Relaxed structures from a DFT study of interstitial B in a stack of orthorhombic Hf0.5Zr0.5O2 between TiN(111) electrodes with 5.6 more O per nm²

They can include metastable forms and reference structures, such as a clean host or a free molecule. Learned potentials proposed many of the starting structures, and made any amorphous part.

A periodic cell (Hf36N60O162Ti80Zr36), relaxed in r2SCAN:
374
Lattice="15.1531 0 0 0 10.5307 0 -0.4786 1.3889 25.1728" pbc="T T T"
Ti 1.716 2.521 0.025
Ti 7.68 2.549 0.021
Ti 4.659 2.583 0.027
Ti 9.16 5.114 0.041
Ti 6.145 5.219 0.009
Ti 12.279 5.28 -0.002
Ti 1.689 7.797 0.041
Ti 7.722 7.823 0.014
Ti 10.703 7.841 0.026
Ti 4.64 7.861 0.019
Ti 9.174 10.367 0.046
Ti 3.196 5.151 0.074
Ti 3.163 10.395 0.052
N 13.763 0.865 1.04
N 12.232 3.481 0.985
N 1.654 0.798 1.127
N 4.672 0.811 1.131
N 7.681 0.8 1.136
N 10.704 0.801 1.093
N 0.173 3.461 1.069
N 6.18 3.451 1.127
N 10.731 6.046 1.07
N 1.638 6.057 1.114
N 7.683 6.065 1.136
N 13.768 6.118 1.103
N 0.126 8.729 1.073
N 6.186 8.717 1.119
N 12.252 8.745 1.075
N 3.178 3.425 1.171
N 9.176 3.4 1.163
N 4.678 6.096 1.15
N 3.165 8.691 1.173
N 9.204 8.667 1.168
Ti 12.26 1.722 2.24
Ti 13.772 4.342 2.231
Ti 0.109 1.694 2.264
Ti 3.153 1.686 2.312
Ti 6.177 1.695 2.325
Ti 9.213 1.681 2.299
Ti 1.645 4.325 2.287
Ti 4.691 4.316 2.334
Ti 7.68 4.298 2.337
Ti 10.713 4.304 2.268
Ti 0.108 6.964 2.283
Ti 3.181 6.97 2.328
Ti 6.183 6.964 2.322
Ti 9.211 6.953 2.31
Ti 12.258 6.983 2.291
Ti 1.646 9.59 2.291
Ti 4.675 9.585 2.332
Ti 7.696 9.571 2.336
Ti 10.721 9.583 2.284
Ti 13.758 9.626 2.253
N 1.635 2.58 3.528
N 10.733 2.572 3.523
N 13.759 2.592 3.493
N 0.117 5.217 3.519
N 12.25 5.214 3.501
N 1.634 7.846 3.531
N 10.731 7.835 3.544
N 13.764 7.853 3.509
N 0.119 10.483 3.515
N 12.247 10.488 3.498
N 7.697 2.548 3.582
N 4.679 2.557 3.578
N 3.156 5.208 3.553
N 6.185 5.19 3.582
N 9.206 5.191 3.557
N 4.684 7.84 3.579
N 7.697 7.819 3.584
N 9.204 10.449 3.562
N 3.166 10.476 3.564
N 6.181 10.451 3.586
Ti 13.76 0.828 4.738
Ti 0.11 3.463 4.747
Ti 1.632 0.839 4.779
Ti 4.684 0.815 4.846
Ti 7.693 0.8 4.818
Ti 10.73 0.816 4.772
Ti 3.16 3.454 4.793
Ti 9.225 3.454 4.795
Ti 12.253 3.477 4.754
Ti 1.631 6.11 4.779
Ti 4.666 6.079 4.803
Ti 7.682 6.06 4.828
Ti 10.749 6.065 4.768
Ti 13.761 6.087 4.768
Ti 0.106 8.728 4.761
Ti 3.156 8.726 4.796
Ti 9.205 8.698 4.815
Ti 12.27 8.73 4.758
Ti 6.197 3.423 4.851
Ti 6.193 8.684 4.859
N 0.116 1.716 5.939
N 3.141 1.747 5.941
N 12.258 1.726 5.921
N 1.622 4.368 5.936
N 10.734 4.362 5.934
N 3.157 6.998 5.947
N 12.25 6.988 5.945
N 1.621 9.627 5.948
N 10.736 9.628 5.941
N 13.754 9.602 5.937
N 9.238 1.667 5.982
N 4.642 4.3 6.003
N 7.711 4.272 6.045
N 13.756 4.34 5.96
N 6.184 6.908 6.023
N 9.222 6.942 6
N 0.128 6.981 5.958
N 7.719 9.54 6.009
N 6.18 1.614 6.081
N 4.662 9.583 6.065
Ti 1.651 2.628 7.026
Ti 10.767 2.628 7.014
Ti 13.762 2.583 7.047
Ti 12.204 5.237 7.035
Ti 3.112 5.281 7.048
Ti 13.77 7.85 7.048
Ti 1.684 7.887 7.04
Ti 10.751 7.9 7.039
Ti 0.088 10.503 7.03
Ti 12.234 10.509 7.011
Ti 4.615 2.548 7.133
Ti 7.724 2.462 7.115
Ti 6.154 5.135 7.099
Ti 0.115 5.235 7.051
Ti 9.251 5.21 7.081
Ti 4.641 7.792 7.098
Ti 9.222 10.454 7.127
Ti 3.086 10.579 7.051
Ti 7.68 7.77 7.223
Ti 6.273 10.317 7.202
O 10.791 0.892 8.232
O 1.515 0.903 8.266
O 12.299 3.516 8.324
O 3.076 3.592 8.258
O 1.59 6.183 8.323
O 10.734 6.17 8.277
O 3.132 8.793 8.297
O 12.316 8.803 8.28
O 7.704 0.795 8.522
O 13.914 0.818 8.482
O 6.366 3.284 8.525
O 9.393 3.288 8.506
O -0.035 3.442 8.521
O 7.6 5.843 8.518
O 4.531 5.907 8.546
O 13.944 6.086 8.505
O 9.417 8.565 8.534
O -0.029 8.715 8.531
O 4.136 1.125 8.646
O 5.726 9.948 9.281
Hf 7.883 9.486 9.747
Hf 13.447 9.697 9.736
Hf 5.927 1.504 9.809
Hf 0.541 1.807 9.792
Hf 13.474 4.448 9.775
Hf 6.053 6.707 9.751
Hf 0.526 7.101 9.826
Hf 8.077 4.142 9.879
Hf 3.607 9.967 9.858
Hf 10.675 1.963 9.967
Hf 3.357 4.567 10.018
Hf 10.53 7.224 10.021
O 12.082 5.814 10.61
O 12.15 11.103 10.617
O 1.884 3.145 10.659
O 9.243 5.745 10.726
O 9.446 11.062 10.699
O 4.633 3.164 10.779
O 1.877 8.411 10.794
O 11.985 8.538 10.792
O 2.034 11.084 10.822
O 7.193 2.642 10.943
O 12.053 3.281 10.857
O 6.752 5.213 10.94
O 1.938 5.848 10.869
O 6.919 8.005 11.039
O 14.537 3.216 11.138
O 14.601 5.853 11.133
O 14.483 8.488 11.131
O 14.643 11.105 11.106
O 9.512 3.272 11.232
O 4.493 5.976 11.223
O 9.317 8.597 11.171
O 7.089 10.708 11.238
O 4.35 8.663 11.255
O 4.618 0.718 11.364
Zr 10.847 10.01 12.02
Zr 13.063 1.917 12.143
Zr 3.15 2.075 12.079
Zr 10.856 4.699 12.078
Zr 3.104 7.229 12.126
Zr 13.033 7.2 12.124
Zr 0.879 9.824 12.113
Zr 0.906 4.508 12.175
Zr 8.416 1.623 12.323
O 10.643 6.82 12.272
Zr 5.524 4.325 12.414
Zr 8.428 7.056 12.423
Zr 5.777 9.661 12.385
O 1.671 3.009 13.429
O 11.845 3.19 13.392
O 12.42 5.635 13.351
O 2.126 5.822 13.45
O 7.091 5.77 13.438
O 1.781 8.404 13.408
O 11.937 8.506 13.405
O 2.18 11.021 13.377
O 12.318 10.957 13.386
O 6.848 3.107 13.482
O 6.937 8.398 13.545
O 7.133 11.042 13.637
O 4.311 2.607 13.738
O 9.658 10.472 13.659
O 9.688 5.168 13.776
O 14.269 7.7 13.827
O 4.267 7.84 13.817
O -0.219 10.341 13.832
O 14.225 2.417 13.886
O -0.172 5.042 13.925
O 9.21 2.531 14.031
O 4.759 10.412 14.046
O 4.736 5.199 14.097
O 9.215 7.833 14.139
Hf 10.946 6.844 14.549
Hf 10.899 1.578 14.565
Hf 0.762 1.514 14.677
Hf 3.054 4.193 14.652
Hf 8.121 4.198 14.716
Hf 13.274 4.166 14.653
Hf 0.744 6.832 14.698
Hf 3.098 9.466 14.742
Hf 13.265 9.474 14.662
Hf 5.819 1.597 14.781
Hf 5.847 6.864 14.765
Hf 8.166 9.534 14.825
O 12.217 5.583 15.833
O 11.866 2.931 15.884
O 11.876 8.209 15.882
O 12.214 10.842 15.9
O 1.762 2.916 15.953
O 6.81 2.942 16.035
O 2.124 5.555 15.972
O 7.15 5.569 15.992
O 1.782 8.179 15.97
O 2.093 10.821 15.972
O 6.83 8.216 16.059
O 7.127 10.845 16.091
O 9.801 1.004 16.316
O 9.856 6.316 16.33
O -0.282 1.007 16.419
O 4.145 3.665 16.405
O 14.237 3.67 16.449
O -0.263 6.29 16.422
O 14.28 8.926 16.403
O 4.757 1.056 16.51
O 9.175 3.68 16.454
O 4.809 6.349 16.523
O 4.139 8.941 16.47
O 9.187 8.969 16.534
Zr 10.851 4.565 17.133
Zr 13.216 1.911 17.185
Zr 0.747 4.543 17.246
Zr 13.226 7.187 17.166
Zr 10.863 9.836 17.209
Zr 3.123 1.939 17.291
Zr 8.218 1.91 17.267
Zr 5.77 4.553 17.293
Zr 3.142 7.174 17.29
Zr 8.257 7.153 17.274
Zr 0.731 9.813 17.296
Zr 5.781 9.807 17.333
O 11.846 3.198 18.447
O 12.212 5.833 18.397
O 11.874 8.462 18.455
O 12.207 11.108 18.507
O 1.773 3.246 18.571
O 6.837 3.257 18.609
O 2.095 5.862 18.569
O 7.146 5.883 18.555
O 1.79 8.504 18.581
O 6.823 8.514 18.645
O 2.083 11.145 18.581
O 7.158 11.144 18.589
O 9.787 5.188 18.834
O 14.274 2.515 18.913
O 14.276 7.83 18.904
O 9.811 10.44 18.937
O 9.228 2.537 18.98
O 4.172 2.571 19.018
O -0.304 5.185 18.951
O 4.729 5.185 19.012
O 4.181 7.828 19.028
O 9.233 7.809 18.989
O -0.298 10.434 19.014
O 4.736 10.457 19.037
Hf 13.179 4.248 19.676
Hf 10.918 6.878 19.709
Hf 10.87 1.638 19.762
Hf 0.712 1.659 19.818
Hf 5.83 1.658 19.806
Hf 3.103 4.274 19.848
Hf 8.243 4.294 19.803
Hf 0.707 6.908 19.766
Hf 5.837 6.915 19.813
Hf 8.216 9.528 19.832
Hf 13.18 9.504 19.754
Hf 3.137 9.522 19.852
O 12.183 5.571 20.913
O 11.864 2.955 21.028
O 11.838 8.228 21.023
O 7.118 5.548 21.101
O 7.129 10.823 21.112
O 12.209 10.902 21.118
O 1.717 2.956 21.165
O 6.781 2.955 21.219
O 2.08 5.605 21.164
O 9.711 6.197 21.244
O 1.692 8.232 21.179
O 2.134 10.855 21.176
O 14.237 3.618 21.317
O 6.818 8.184 21.257
O 9.253 3.581 21.442
O -0.342 6.325 21.396
O 4.731 6.265 21.434
O 14.185 8.944 21.407
O 9.736 11.478 21.369
O 4.134 3.62 21.548
O 9.252 8.842 21.491
O -0.305 11.528 21.514
O 4.768 11.542 21.453
O 4.139 8.856 21.559
Zr 10.838 9.798 22.232
Zr 3.16 1.902 22.284
Zr 8.219 1.895 22.253
Zr 13.289 2.056 22.336
Zr 10.856 4.661 22.28
Zr 8.259 7.037 22.313
Zr 3.129 7.088 22.331
Zr 0.615 9.784 22.265
Zr 0.474 4.678 22.359
Zr 5.697 4.659 22.4
Zr 5.705 9.888 22.396
Zr 13.283 7.23 22.507
O 11.72 6.233 23.299
O 14.072 5.462 23.595
O 11.819 3.193 23.722
O 11.816 8.739 23.748
O -0.314 3.004 23.806
O 9.524 5.359 23.75
O 6.995 5.815 23.779
O -0.278 8.398 23.811
O 7.156 11.011 23.797
O 5.693 3.191 23.924
O 1.453 5.72 23.895
O 4.203 5.716 23.874
O 1.207 10.915 23.925
O 10.192 10.904 23.94
O 4.193 10.971 23.876
O 13.29 11.146 23.873
O 8.63 2.872 23.998
O 2.711 2.984 23.974
O 8.683 8.204 23.988
O 2.696 8.288 23.966
O 5.691 8.475 23.951
Ti 13.366 4.02 25.069
Ti -0.371 6.625 25.097
Ti 13.289 9.25 25.106
Ti -0.315 11.892 25.141
Ti 11.748 11.891 25.14
Ti 10.145 3.936 25.155
Ti 5.693 11.865 25.168
